Relaxed point defects in Tl2ZrTeO6 (R3)

Each is one defect in a periodic cell, named by the atoms that it adds and removes. Nearby atoms may have rearranged, and its site needn't be the most stable one. Unless it was free, the lattice is the bulk crystal's, which may come from another functional.

One O vacancy (O41Te7Tl14Zr7), relaxed in r2SCAN:
69
Lattice="-2.7333 -7.8904 7.1125 -8.2 -1.5781 -7.1125 -5.4666 -15.7808 -7.1125" pbc="T T T"
O -12.636 -16.039 -11.933
Te -10.95 -15.9 -10.496
Zr -10.947 -12.704 -10.435
O -14.2 -18.921 -9.717
O -14.605 -21.682 -9.58
O -9.097 -12.37 -9.488
O -9.251 -16.052 -9.443
O -11.548 -14.277 -9.301
Tl -10.917 -19.138 -8.136
Tl -8.122 -14.251 -8.019
Tl -8.435 -17.525 -6.215
Tl -8.203 -7.941 -6.151
Tl -10.951 -12.604 -6.131
Tl -5.4 -12.532 -6.14
Tl -13.559 -17.46 -6.049
O -7.484 -15.513 -4.845
O -7.507 -3.276 -4.791
O -7.636 -12.743 -4.722
O -9.95 -10.698 -4.677
O -6.987 -9.684 -4.688
O -4.768 -8.04 -4.668
O -7.269 -6.023 -4.691
O -9.974 -20.204 -4.631
O -10.383 -17.472 -4.626
O -12.746 -15.517 -4.595
O -9.92 -14.326 -4.595
O -10.256 -7.951 -4.649
O -13.113 -22.298 -4.451
O -12.547 -19.197 -4.549
O -4.465 -10.811 -4.542
Zr -5.676 -15.753 -4.03
Zr -5.465 -6.327 -3.67
Zr -8.177 -20.469 -3.553
Te -8.281 -14.174 -3.6
Zr -8.175 -11.029 -3.595
Te -10.886 -9.425 -3.553
Te -8.174 -4.683 -3.619
Te -10.952 -18.956 -3.501
Zr -10.986 -15.799 -3.482
Te -5.434 -9.479 -3.538
O -6.609 -14.439 -2.669
O -9.322 -19.078 -2.463
O -9.156 -15.476 -2.478
O -8.795 -12.712 -2.458
O -6.425 -10.739 -2.453
O -9.275 -9.611 -2.495
O -6.114 -7.98 -2.523
O -3.772 -5.985 -2.455
O -6.576 -4.894 -2.548
O -3.403 -3.263 -2.454
O -8.762 -22.16 -2.446
O -11.588 -17.493 -2.399
O -12.139 -14.435 -2.38
O -3.886 -9.611 -2.39
Tl -8.05 -17.311 -1.04
Tl -5.571 -12.68 -0.983
Tl -10.898 -12.59 -0.959
Tl -8.185 -7.84 -1.012
Tl -2.8 -7.812 -0.929
Tl -8.046 -10.923 0.95
Tl -5.597 -6.342 1.138
O -7.036 -12.79 2.429
O -7.113 -9.146 2.446
O -1.583 -3.289 2.426
O -4.771 -11.178 2.53
O -4.295 -8.009 2.49
Te -5.486 -12.623 3.585
Zr -5.426 -9.441 3.577
O -3.6 -9.149 4.645
